Relaxed surfaces of Ta3V6Hg2B16 (R-3m)

Miller indices refer to the conventional cell with roughly a = 3.0 Å, c = 96.3 Å. A slab's termination, or an adsorbate's site, needn't be the most stable one. Unless it was free, the lattice is the bulk crystal's, which may come from another functional.

A (0001) slab with O added as an adsorbate (B64Hg8OTa12V24), relaxed in r2SCAN with the first 56 atoms held:
109
Lattice="6.0576 0 0 -3.0288 5.2461 0 0 0 44.2341" pbc="T T F"
Hg 0 0 6.187
Hg 3.029 0 6.187
Hg -1.514 2.623 6.187
Hg 1.514 2.623 6.187
Ta 0 1.749 8.639
Ta 3.029 1.749 8.639
Ta -1.514 4.372 8.639
Ta 1.514 4.372 8.639
B 0 0 10.199
B 3.029 0 10.199
B 1.514 0.874 10.205
B 4.543 0.874 10.205
B -1.514 2.623 10.199
B 1.514 2.623 10.199
B 0 3.497 10.205
B 3.029 3.497 10.205
V 0 1.749 11.715
V 3.029 1.749 11.715
V -1.514 4.372 11.715
V 1.514 4.372 11.715
B 0 0 13.207
B 3.029 0 13.207
B 1.514 0.874 13.21
B 4.543 0.874 13.21
B -1.514 2.623 13.207
B 1.514 2.623 13.207
B 0 3.497 13.21
B 3.029 3.497 13.21
V 0 1.749 14.716
V 3.029 1.749 14.716
V -1.514 4.372 14.716
V 1.514 4.372 14.716
B 0 0 16.202
B 3.029 0 16.202
B 1.514 0.874 16.201
B 4.543 0.874 16.201
B -1.514 2.623 16.202
B 1.514 2.623 16.202
B 0 3.497 16.201
B 3.029 3.497 16.201
V 0 1.749 17.701
V 3.029 1.749 17.701
V -1.514 4.372 17.701
V 1.514 4.372 17.701
B 0 0 19.195
B 3.029 0 19.195
B 1.514 0.874 19.195
B 4.543 0.874 19.195
B -1.514 2.623 19.195
B 1.514 2.623 19.195
B 0 3.497 19.195
B 3.029 3.497 19.195
Ta 0 1.749 20.867
Ta 3.029 1.749 20.867
Ta -1.514 4.372 20.867
Ta 1.514 4.372 20.867
B 0 0 22.535
B 3.029 0 22.535
B 1.515 0.874 22.535
B 4.543 0.874 22.535
B -1.515 2.623 22.535
B 1.515 2.623 22.535
B 0 3.497 22.535
B 3.029 3.497 22.535
V 0 1.75 24.024
V 3.029 1.749 24.03
V -1.513 4.371 24.024
V 1.513 4.371 24.024
B 0 0 25.526
B 3.029 0 25.526
B 1.514 0.874 25.525
B 4.543 0.874 25.525
B -1.515 2.623 25.526
B 1.515 2.623 25.526
B 0 3.497 25.526
B 3.029 3.498 25.525
V 0 1.749 27.011
V 3.029 1.749 27.017
V -1.514 4.372 27.011
V 1.514 4.372 27.011
B 0 0 28.515
B 1.514 0.874 28.522
B 4.544 0.874 28.522
B -1.513 2.624 28.521
B 1.513 2.624 28.521
B 0 3.497 28.52
B 3.029 3.498 28.522
B 0 5.245 28.521
V 0 1.74 30.011
V 3.029 1.749 30.011
V -1.522 4.376 30.011
V 1.522 4.376 30.011
B 0 0 31.521
B 3.029 0.008 31.521
B 1.525 0.88 31.536
B 4.533 0.88 31.536
B 1.522 2.619 31.521
B 4.536 2.619 31.521
B 0 3.497 31.515
B 3.029 3.485 31.536
Ta 0 1.753 33.061
Ta -1.51 4.369 33.061
Ta 1.51 4.369 33.061
Ta 3.029 1.749 33.237
Hg 0 3.497 35.487
Hg 1.538 0.888 35.552
Hg 4.52 0.888 35.552
Hg 3.029 3.471 35.552
O 0 0 36.874

A (0001) slab with O added as an adsorbate (B64Hg8OTa12V24), relaxed in r2SCAN with the first 56 atoms held:
109
Lattice="6.0576 0 0 -3.0288 5.2461 0 0 0 44.2341" pbc="T T F"
Hg 0 0 6.187
Hg 3.029 0 6.187
Hg -1.514 2.623 6.187
Hg 1.514 2.623 6.187
Ta 0 1.749 8.639
Ta 3.029 1.749 8.639
Ta -1.514 4.372 8.639
Ta 1.514 4.372 8.639
B 0 0 10.199
B 3.029 0 10.199
B 1.514 0.874 10.205
B 4.543 0.874 10.205
B -1.514 2.623 10.199
B 1.514 2.623 10.199
B 0 3.497 10.205
B 3.029 3.497 10.205
V 0 1.749 11.715
V 3.029 1.749 11.715
V -1.514 4.372 11.715
V 1.514 4.372 11.715
B 0 0 13.207
B 3.029 0 13.207
B 1.514 0.874 13.21
B 4.543 0.874 13.21
B -1.514 2.623 13.207
B 1.514 2.623 13.207
B 0 3.497 13.21
B 3.029 3.497 13.21
V 0 1.749 14.716
V 3.029 1.749 14.716
V -1.514 4.372 14.716
V 1.514 4.372 14.716
B 0 0 16.202
B 3.029 0 16.202
B 1.514 0.874 16.201
B 4.543 0.874 16.201
B -1.514 2.623 16.202
B 1.514 2.623 16.202
B 0 3.497 16.201
B 3.029 3.497 16.201
V 0 1.749 17.701
V 3.029 1.749 17.701
V -1.514 4.372 17.701
V 1.514 4.372 17.701
B 0 0 19.195
B 3.029 0 19.195
B 1.514 0.874 19.195
B 4.543 0.874 19.195
B -1.514 2.623 19.195
B 1.514 2.623 19.195
B 0 3.497 19.195
B 3.029 3.497 19.195
Ta 0 1.749 20.867
Ta 3.029 1.749 20.867
Ta -1.514 4.372 20.867
Ta 1.514 4.372 20.867
B 0 0 22.536
B 3.029 0 22.536
B 1.514 0.874 22.535
B 4.543 0.874 22.536
B -1.514 2.623 22.536
B 1.514 2.623 22.535
B 0 3.497 22.535
B 3.029 3.497 22.535
V 0.001 1.749 24.026
V 3.028 1.749 24.026
V -1.514 4.372 24.024
V 1.514 4.371 24.026
B 0 0 25.528
B 3.029 0 25.528
B 1.514 0.874 25.528
B 4.543 0.874 25.528
B -1.514 2.623 25.528
B 1.514 2.623 25.529
B 0 3.497 25.528
B 3.029 3.497 25.528
V 0 1.749 27.017
V 3.028 1.749 27.017
V -1.514 4.372 27.015
V 1.514 4.371 27.017
B -0.001 0 28.527
B 3.029 0 28.527
B 1.514 0.874 28.528
B 4.543 0.874 28.53
B -1.514 2.622 28.527
B 1.514 2.623 28.523
B 0 3.498 28.528
B 3.029 3.498 28.528
V 0.006 1.752 30.02
V 3.023 1.752 30.02
V -1.514 4.372 30.01
V 1.514 4.365 30.02
B 3.032 0.002 31.526
B 6.054 0.002 31.526
B 1.514 0.877 31.536
B 4.543 0.874 31.542
B 1.514 2.623 31.544
B 4.543 2.619 31.526
B 0.003 3.496 31.536
B 3.026 3.496 31.536
Ta 0.001 1.749 33.116
Ta 3.028 1.749 33.116
Ta -1.514 4.372 33.061
Ta 1.514 4.37 33.116
Hg 1.514 0.91 35.549
Hg 4.543 0.874 35.517
Hg 0.031 3.48 35.549
Hg 2.998 3.48 35.549
O -1.514 4.372 36.88
